Relaxed structures: P41212 Ti5Si4(001) on Fm-3m PtSn2(110)

2 cells of Ti5Si4(001) on 3 of PtSn2(110), with [100] along [001]; the film is strained by +2.5% and −3.4% in the plane and +0.3% along its normal. The learned potential PET-MAD placed the film on the substrate, for up to three pairs of terminations. DFT then relaxed up to 6 Å on each side of the interface, with the rest of the substrate held and the rest of the film rigid, and the same atoms of each slab alone.

The interface (18 Pt, 32 Si, 36 Sn and 40 Ti atoms), relaxed in r2SCAN+rVV10:
126
Lattice="0 6.4549 0 -13.693 0 0 0 0 38.4" pbc="T T F"
Sn -9.132 1.588 6.887
Sn -4.567 1.588 6.887
Sn -0.003 1.588 6.887
Sn -9.133 4.866 6.898
Sn -4.569 4.866 6.898
Sn -0.004 4.866 6.898
Pt -11.415 3.232 7.154
Pt -6.85 3.232 7.154
Pt -2.286 3.232 7.154
Sn -11.412 1.593 9.248
Sn -6.847 1.593 9.248
Sn -2.283 1.593 9.248
Pt -9.129 0.002 9.33
Pt -4.565 0.002 9.33
Pt 0 0.002 9.33
Sn -11.411 4.865 9.251
Sn -6.847 4.865 9.251
Sn -2.283 4.865 9.251
Sn -9.129 1.614 11.545
Sn -4.564 1.614 11.545
Sn 0 1.614 11.545
Pt -11.411 3.228 11.545
Pt -6.846 3.228 11.545
Pt -2.282 3.228 11.545
Sn -9.129 4.841 11.545
Sn -4.564 4.841 11.545
Sn 0 4.841 11.545
Pt -9.129 0 13.827
Pt -4.564 0 13.827
Pt 0 0 13.827
Sn -11.411 1.614 13.827
Sn -6.846 1.614 13.827
Sn -2.282 1.614 13.827
Sn -11.411 4.841 13.827
Sn -6.846 4.841 13.827
Sn -2.282 4.841 13.827
Pt -11.528 3.168 16.001
Pt -2.296 3.215 16.015
Sn -13.618 4.831 16.019
Sn -9.253 4.788 16.016
Sn -4.533 1.618 16.142
Pt -6.803 3.237 16.067
Sn -9.118 1.706 16.208
Sn -4.555 4.851 16.166
Sn -0.086 1.473 16.366
Sn -10.92 6.406 17.868
Sn -1.871 5.002 18.109
Sn -7.297 5.089 18.184
Pt -4.296 0.009 18.392
Sn -6.777 1.54 18.567
Sn -11.945 2.856 18.688
Sn -2.523 1.991 18.936
Pt -9.48 1.769 19.443
Pt -0.221 0.729 19.514
Si -5.144 4.933 19.923
Si -12.199 5.379 19.881
Ti -0.428 3.594 20.435
Ti -9.473 5.752 20.441
Ti -7.252 3.526 20.5
Ti -2.668 5.82 20.586
Ti -4.886 1.265 21.068
Ti -11.688 1.272 21.18
Si -9.746 3.353 21.251
Si -2.958 3.396 21.319
Si -6.91 5.941 21.536
Si -0.079 5.955 21.649
Ti -1.596 1.428 22.041
Ti -8.397 1.355 22.075
Ti -11.754 4.572 22.212
Ti -4.958 4.589 22.301
Si -13.198 2.668 22.743
Si -6.335 2.628 22.762
Si -10.298 0.019 22.875
Si -3.515 0.08 22.886
Ti -8.338 4.602 23.232
Ti -1.556 4.638 23.238
Ti -10.58 2.481 23.616
Ti -3.744 2.505 23.639
Ti -12.776 0.37 24.04
Ti -5.947 0.359 24.071
Si -8.03 2.314 24.422
Si -1.185 2.327 24.419
Si -10.775 4.904 24.603
Si -3.936 4.925 24.641
Ti -12.779 3.58 25.117
Ti -5.931 3.581 25.128
Ti -9.349 0.381 25.212
Ti -2.504 0.396 25.213
Si -7.365 5.502 25.757
Si -0.519 5.502 25.757
Si -11.434 1.658 25.93
Si -4.588 1.658 25.93
Ti -9.369 3.597 26.312
Ti -2.523 3.597 26.312
Ti -7.14 1.473 26.682
Ti -0.294 1.473 26.682
Ti -11.784 5.808 27.093
Ti -4.937 5.808 27.093
Si -6.925 3.901 27.457
Si -0.079 3.901 27.457
Si -9.755 1.274 27.618
Si -2.909 1.274 27.618
Ti -11.781 2.647 28.248
Ti -4.935 2.647 28.248
Ti -8.286 5.857 28.205
Ti -1.439 5.857 28.205
Si -10.336 4.537 28.843
Si -3.49 4.537 28.843
Si -13.109 0.649 28.973
Si -6.263 0.649 28.973
Ti -8.249 2.59 29.217
Ti -1.403 2.59 29.217
Ti -12.891 4.721 29.776
Ti -6.045 4.721 29.776
Ti -10.66 0.394 30.049
Ti -3.814 0.394 30.049
Si -8.645 4.804 30.586
Si -1.798 4.804 30.586
Si -12.802 2.299 30.676
Si -5.956 2.299 30.676
Ti -10.76 3.582 31.188
Ti -3.913 3.582 31.188
Ti -7.314 0.282 31.261
Ti -0.468 0.282 31.261
Si -9.138 1.838 31.571
Si -2.292 1.838 31.571

The strained slab of P41212 Ti5Si4(001) alone (32 Si and 40 Ti atoms), relaxed in r2SCAN+rVV10:
72
Lattice="0 6.4549 0 -13.693 0 0 0 0 25.6" pbc="T T F"
Si -12.269 5.402 6.917
Si -5.422 5.402 6.917
Ti -7.289 3.631 7.638
Ti -0.443 3.631 7.638
Ti -9.562 5.732 7.677
Ti -2.715 5.732 7.677
Si -9.761 3.296 8.309
Si -2.914 3.296 8.309
Ti -11.753 1.189 8.393
Ti -4.906 1.189 8.393
Si -7.003 5.979 8.587
Si -0.156 5.979 8.587
Ti -8.46 1.381 9.247
Ti -1.614 1.381 9.247
Ti -11.788 4.56 9.301
Ti -4.941 4.56 9.301
Si -13.229 2.664 9.861
Si -6.383 2.664 9.861
Si -10.333 6.452 10.018
Si -3.486 6.452 10.018
Ti -8.359 4.609 10.352
Ti -1.513 4.609 10.352
Ti -10.615 2.465 10.739
Ti -3.769 2.465 10.739
Ti -12.812 0.348 11.169
Ti -5.966 0.348 11.169
Si -8.056 2.311 11.557
Si -1.21 2.311 11.557
Si -10.804 4.883 11.73
Si -3.958 4.883 11.73
Ti -12.802 3.565 12.25
Ti -5.955 3.565 12.25
Ti -9.375 0.367 12.338
Ti -2.528 0.367 12.338
Si -7.388 5.487 12.88
Si -0.541 5.487 12.88
Si -11.457 1.643 13.053
Si -4.611 1.643 13.053
Ti -9.392 3.582 13.435
Ti -2.546 3.582 13.435
Ti -7.163 1.458 13.805
Ti -0.316 1.458 13.805
Ti -11.806 5.793 14.216
Ti -4.96 5.793 14.216
Si -6.948 3.886 14.58
Si -0.101 3.886 14.58
Si -9.778 1.259 14.741
Si -2.931 1.259 14.741
Ti -8.308 5.842 15.328
Ti -1.462 5.842 15.328
Ti -11.804 2.632 15.371
Ti -4.957 2.632 15.371
Si -10.359 4.522 15.966
Si -3.512 4.522 15.966
Si -13.132 0.634 16.096
Si -6.285 0.634 16.096
Ti -8.272 2.575 16.34
Ti -1.425 2.575 16.34
Ti -12.914 4.706 16.899
Ti -6.067 4.706 16.899
Ti -10.683 0.379 17.172
Ti -3.836 0.379 17.172
Si -8.667 4.789 17.709
Si -1.821 4.789 17.709
Si -12.825 2.284 17.799
Si -5.979 2.284 17.799
Ti -10.782 3.567 18.311
Ti -3.936 3.567 18.311
Ti -7.337 0.267 18.384
Ti -0.49 0.267 18.384
Si -9.161 1.823 18.694
Si -2.314 1.823 18.694

The interface (18 Pt, 32 Si, 36 Sn and 40 Ti atoms), relaxed in r2SCAN+rVV10:
126
Lattice="0 6.4549 0 -13.693 0 0 0 0 38.4" pbc="T T F"
Sn -9.132 1.588 6.923
Sn -4.567 1.588 6.923
Sn -0.003 1.588 6.923
Sn -9.133 4.866 6.934
Sn -4.569 4.866 6.934
Sn -0.004 4.866 6.934
Pt -11.415 3.232 7.19
Pt -6.85 3.232 7.19
Pt -2.286 3.232 7.19
Sn -11.412 1.593 9.284
Sn -6.847 1.593 9.284
Sn -2.283 1.593 9.284
Sn -11.411 4.865 9.287
Sn -6.847 4.865 9.287
Sn -2.283 4.865 9.287
Pt -9.129 0.002 9.366
Pt -4.565 0.002 9.366
Pt 0 0.002 9.366
Sn -9.129 1.614 11.581
Sn -4.564 1.614 11.581
Sn 0 1.614 11.581
Pt -11.411 3.228 11.581
Pt -6.846 3.228 11.581
Pt -2.282 3.228 11.581
Sn -9.129 4.841 11.581
Sn -4.564 4.841 11.581
Sn 0 4.841 11.581
Pt -9.129 0 13.863
Pt -4.564 0 13.863
Pt 0 0 13.863
Sn -11.411 1.614 13.863
Sn -6.846 1.614 13.863
Sn -2.282 1.614 13.863
Sn -11.411 4.841 13.863
Sn -6.846 4.841 13.863
Sn -2.282 4.841 13.863
Sn -0.079 1.794 15.954
Pt -11.43 3.312 16.036
Pt -2.27 3.348 16.038
Pt -6.792 3.009 16.106
Sn -4.592 4.782 16.122
Sn -9.283 1.518 16.246
Sn -13.584 4.99 16.157
Sn -9.041 4.694 16.288
Sn -4.369 1.506 16.364
Pt -13.689 0.363 18.185
Sn -2.01 5.077 18.311
Sn -6.94 1.101 18.355
Pt -4.481 6.182 18.529
Sn -10.933 0.024 18.56
Sn -12.457 2.748 18.566
Sn -6.31 3.96 18.629
Pt -8.534 5.365 18.895
Sn -1.721 1.823 19.701
Ti -3.829 3.84 19.999
Ti -10.573 4.005 19.955
Si -4.364 1.335 20.39
Ti -13.026 5.898 20.532
Ti -6.289 5.955 20.654
Si -10.985 1.615 20.751
Si -8.162 4.131 20.992
Si -1.303 4.194 21.029
Ti -6.171 2.727 21.377
Ti -2.876 6.01 21.397
Ti -9.673 6.075 21.435
Ti -13.055 2.809 21.53
Si -0.749 0.817 22.184
Si -7.642 0.924 22.205
Si -11.609 4.712 22.24
Si -4.787 4.668 22.229
Ti -2.836 2.813 22.615
Ti -9.668 2.857 22.619
Ti -11.892 0.706 22.996
Ti -5.03 0.681 22.96
Ti -7.222 5.043 23.425
Ti -0.382 5.014 23.465
Si -9.333 0.533 23.808
Si -2.497 0.505 23.777
Si -5.25 3.088 23.915
Si -12.092 3.118 23.954
Ti -7.228 1.788 24.528
Ti -0.399 1.786 24.495
Ti -3.831 5.032 24.571
Ti -10.664 5.055 24.585
Si -8.677 3.719 25.105
Si -1.844 3.711 25.117
Si -12.727 6.326 25.287
Si -5.877 6.32 25.277
Ti -10.686 1.807 25.675
Ti -3.839 1.807 25.675
Ti -8.462 6.133 26.057
Ti -1.615 6.133 26.057
Ti -13.097 4.024 26.458
Ti -6.25 4.024 26.458
Si -8.254 2.103 26.817
Si -1.407 2.103 26.817
Si -11.064 5.955 27.01
Si -4.218 5.955 27.01
Ti -9.604 4.08 27.547
Ti -2.757 4.08 27.547
Ti -13.088 0.861 27.583
Ti -6.242 0.861 27.583
Si -11.652 2.748 28.197
Si -4.806 2.748 28.197
Si -7.576 5.307 28.32
Si -0.729 5.307 28.32
Ti -9.556 0.824 28.651
Ti -2.71 0.824 28.651
Ti -7.397 2.904 29.099
Ti -0.551 2.904 29.099
Ti -12.011 5.019 29.608
Ti -5.165 5.019 29.608
Si -9.997 3.157 29.888
Si -3.15 3.157 29.888
Si -7.123 0.463 29.953
Si -0.276 0.463 29.953
Ti -12.02 1.83 30.604
Ti -5.174 1.83 30.604
Ti -8.558 4.992 30.676
Ti -1.712 4.992 30.676
Si -10.44 0.038 31.133
Si -3.594 0.038 31.133
Ti -8.588 1.795 31.432
Ti -1.741 1.795 31.432
Si -13.535 3.575 31.522
Si -6.689 3.575 31.522

The strained slab of P41212 Ti5Si4(001) alone (32 Si and 40 Ti atoms), relaxed in r2SCAN+rVV10:
72
Lattice="0 6.4549 0 -13.693 0 0 0 0 25.6" pbc="T T F"
Ti -10.691 3.875 7.067
Ti -3.845 3.875 7.067
Si -11.237 1.432 7.494
Si -4.39 1.433 7.494
Ti -13.026 5.927 7.677
Ti -6.179 5.927 7.677
Si -8.196 4.237 7.816
Si -1.35 4.237 7.816
Ti -9.772 6.074 8.419
Ti -2.926 6.074 8.419
Ti -13.127 2.808 8.499
Ti -6.28 2.808 8.499
Si -7.665 0.87 9.145
Si -0.818 0.87 9.145
Si -11.629 4.672 9.259
Si -4.783 4.672 9.26
Ti -9.72 2.814 9.483
Ti -2.873 2.814 9.482
Ti -11.925 0.689 9.994
Ti -5.078 0.689 9.994
Ti -7.239 5.028 10.429
Ti -0.393 5.028 10.429
Si -9.366 0.525 10.772
Si -2.52 0.525 10.773
Si -12.117 3.107 10.951
Si -5.271 3.107 10.951
Ti -7.264 1.783 11.492
Ti -0.417 1.783 11.492
Ti -10.688 5.046 11.585
Ti -3.841 5.046 11.585
Si -8.702 3.709 12.098
Si -1.856 3.709 12.098
Si -12.751 6.322 12.279
Si -5.904 6.322 12.279
Ti -10.708 1.803 12.668
Ti -3.861 1.803 12.668
Ti -8.484 6.13 13.049
Ti -1.638 6.13 13.049
Ti -13.119 4.021 13.45
Ti -6.272 4.021 13.45
Si -8.276 2.099 13.809
Si -1.43 2.099 13.809
Si -11.086 5.952 14.002
Si -4.24 5.952 14.002
Ti -9.626 4.077 14.539
Ti -2.78 4.077 14.539
Ti -13.111 0.858 14.575
Ti -6.264 0.858 14.575
Si -11.675 2.745 15.189
Si -4.828 2.745 15.189
Si -7.598 5.304 15.312
Si -0.751 5.304 15.312
Ti -9.579 0.821 15.643
Ti -2.732 0.821 15.643
Ti -7.42 2.901 16.091
Ti -0.573 2.901 16.091
Ti -12.034 5.016 16.601
Ti -5.187 5.016 16.601
Si -7.145 0.46 16.946
Si -0.298 0.46 16.946
Si -10.019 3.154 16.88
Si -3.173 3.154 16.88
Ti -12.043 1.827 17.596
Ti -5.196 1.827 17.596
Ti -8.58 4.989 17.668
Ti -1.734 4.989 17.668
Si -10.462 0.035 18.125
Si -3.616 0.035 18.125
Ti -8.61 1.792 18.424
Ti -1.764 1.792 18.424
Si -13.557 3.572 18.514
Si -6.711 3.572 18.514

The interface (18 Pt, 32 Si, 36 Sn and 40 Ti atoms), relaxed in r2SCAN+rVV10:
126
Lattice="0 6.4549 0 -13.693 0 0 0 0 38.4" pbc="T T F"
Sn -9.132 1.588 6.777
Sn -4.567 1.588 6.777
Sn -0.003 1.588 6.777
Sn -9.133 4.866 6.788
Sn -4.569 4.866 6.788
Sn -0.004 4.866 6.788
Pt -11.415 3.232 7.045
Pt -6.85 3.232 7.045
Pt -2.286 3.232 7.045
Sn -11.412 1.593 9.139
Sn -6.847 1.593 9.139
Sn -2.283 1.593 9.139
Sn -11.411 4.865 9.141
Sn -6.847 4.865 9.141
Sn -2.283 4.865 9.141
Pt -9.129 0.002 9.22
Pt -4.565 0.002 9.22
Pt 0 0.002 9.22
Sn -9.129 1.614 11.435
Sn -4.564 1.614 11.435
Sn 0 1.614 11.435
Pt -11.411 3.228 11.435
Pt -6.846 3.228 11.435
Pt -2.282 3.228 11.435
Sn -9.129 4.841 11.435
Sn -4.564 4.841 11.435
Sn 0 4.841 11.435
Pt -9.129 0 13.717
Pt -4.564 0 13.717
Pt 0 0 13.717
Sn -11.411 1.614 13.717
Sn -6.846 1.614 13.717
Sn -2.282 1.614 13.717
Sn -11.411 4.841 13.717
Sn -6.846 4.841 13.717
Sn -2.282 4.841 13.717
Sn -4.593 4.605 15.823
Sn -9.149 1.53 15.945
Pt -11.383 3.233 15.932
Sn -4.39 1.601 16.017
Pt -6.87 3.09 15.991
Pt -2.198 3.32 16.014
Sn -13.663 4.96 16.049
Sn -0.031 1.689 16.083
Sn -9.083 4.808 16.069
Pt -4.775 6.222 17.832
Sn -7.008 1.161 18.048
Sn -11.027 1.754 18.25
Sn -2.17 5.649 18.238
Pt -13.403 0.272 18.329
Sn -11.61 4.647 18.34
Pt -9.117 5.992 18.521
Sn -6.713 4.452 18.576
Sn -2.437 2.435 19.171
Si -13.384 2.058 20.083
Ti -4.438 0.256 20.225
Ti -11.362 0.105 20.327
Si -6.604 2.265 20.35
Si -9.43 4.771 20.598
Si -2.612 4.821 20.746
Ti -1.11 0.231 21.043
Ti -7.969 0.271 21.039
Ti -11.421 3.349 20.979
Ti -4.567 3.445 21.056
Si -12.887 5.264 21.779
Si -5.989 5.387 21.783
Si -9.961 1.554 21.882
Si -3.102 1.569 21.912
Ti -1.086 3.396 22.218
Ti -7.99 3.484 22.284
Ti -12.589 1.29 22.568
Ti -5.721 1.353 22.611
Ti -10.423 5.677 23.059
Ti -3.585 5.706 23.11
Si -12.369 3.697 23.408
Si -5.53 3.75 23.418
Si -8.333 1.137 23.543
Si -1.475 1.116 23.552
Ti -10.355 2.488 24.197
Ti -3.51 2.495 24.202
Ti -6.873 5.738 24.159
Ti -0.016 5.705 24.159
Si -8.911 4.382 24.732
Si -2.057 4.374 24.736
Si -11.716 0.527 24.909
Si -4.874 0.538 24.927
Ti -6.883 2.441 25.253
Ti -0.031 2.43 25.255
Ti -11.526 4.555 25.697
Ti -4.679 4.555 25.697
Ti -9.275 0.209 26.08
Ti -2.428 0.209 26.08
Si -7.237 4.728 26.46
Si -0.39 4.728 26.46
Si -11.29 2.118 26.642
Si -4.444 2.118 26.642
Ti -9.326 3.467 27.14
Ti -2.48 3.467 27.14
Ti -12.748 0.2 27.237
Ti -5.902 0.2 27.237
Si -7.876 1.536 27.784
Si -1.03 1.536 27.784
Si -10.64 5.402 27.956
Si -3.793 5.402 27.956
Ti -12.723 3.457 28.308
Ti -5.876 3.457 28.308
Ti -8.089 5.574 28.739
Ti -1.243 5.574 28.739
Ti -10.287 1.232 29.212
Ti -3.44 1.232 29.212
Si -8.361 3.122 29.467
Si -1.515 3.122 29.467
Si -12.353 5.762 29.594
Si -5.506 5.762 29.594
Ti -6.9 1.242 30.238
Ti -0.054 1.242 30.238
Ti -10.255 4.481 30.282
Ti -3.408 4.481 30.282
Si -11.798 2.659 30.874
Si -4.952 2.659 30.874
Ti -6.973 4.357 31.076
Ti -0.127 4.357 31.076
Si -8.791 6.324 31.196
Si -1.944 6.324 31.196
Ti -9.279 2.315 31.659
Ti -2.433 2.315 31.659

The strained slab of P41212 Ti5Si4(001) alone (32 Si and 40 Ti atoms), relaxed in r2SCAN+rVV10:
72
Lattice="0 6.4549 0 -13.693 0 0 0 0 25.6" pbc="T T F"
Si -13.222 1.968 7
Si -6.376 1.968 7
Ti -11.327 0.192 7.147
Ti -4.481 0.192 7.147
Si -9.474 4.89 7.448
Si -2.628 4.891 7.448
Ti -11.345 3.348 7.896
Ti -4.499 3.348 7.896
Ti -7.866 0.221 7.962
Ti -1.02 0.221 7.962
Si -12.781 5.281 8.618
Si -5.934 5.281 8.618
Si -9.886 1.534 8.712
Si -3.04 1.534 8.712
Ti -7.886 3.39 8.956
Ti -1.039 3.389 8.955
Ti -12.501 1.269 9.481
Ti -5.655 1.269 9.481
Ti -10.367 5.675 9.967
Ti -3.521 5.675 9.967
Si -12.331 3.683 10.264
Si -5.484 3.683 10.264
Si -8.26 1.123 10.386
Si -1.413 1.123 10.386
Ti -10.306 2.46 11.048
Ti -3.46 2.46 11.048
Ti -13.67 5.69 11.004
Ti -6.824 5.69 11.004
Si -8.845 4.334 11.577
Si -1.999 4.334 11.577
Si -11.667 0.497 11.782
Si -4.821 0.497 11.782
Ti -13.665 2.397 12.122
Ti -6.819 2.397 12.122
Ti -11.471 4.519 12.552
Ti -4.625 4.519 12.552
Ti -9.22 0.173 12.935
Ti -2.374 0.173 12.935
Si -7.183 4.692 13.315
Si -0.336 4.692 13.315
Si -11.236 2.082 13.497
Si -4.389 2.082 13.497
Ti -9.272 3.431 13.995
Ti -2.425 3.431 13.995
Ti -12.694 0.164 14.091
Ti -5.848 0.164 14.091
Si -7.822 1.5 14.639
Si -0.975 1.5 14.639
Si -10.585 5.366 14.812
Si -3.739 5.366 14.812
Ti -12.668 3.421 15.163
Ti -5.822 3.421 15.163
Ti -8.035 5.538 15.594
Ti -1.188 5.538 15.594
Ti -10.232 1.196 16.067
Ti -3.386 1.196 16.067
Si -8.307 3.086 16.322
Si -1.46 3.086 16.322
Si -12.299 5.726 16.449
Si -5.452 5.726 16.449
Ti -6.846 1.206 17.093
Ti 0.001 1.206 17.093
Ti -10.2 4.445 17.137
Ti -3.354 4.445 17.137
Si -11.744 2.623 17.729
Si -4.897 2.623 17.729
Ti -6.919 4.321 17.931
Ti -0.072 4.321 17.931
Si -8.736 6.288 18.051
Si -1.89 6.288 18.051
Ti -9.225 2.279 18.514
Ti -2.378 2.279 18.514
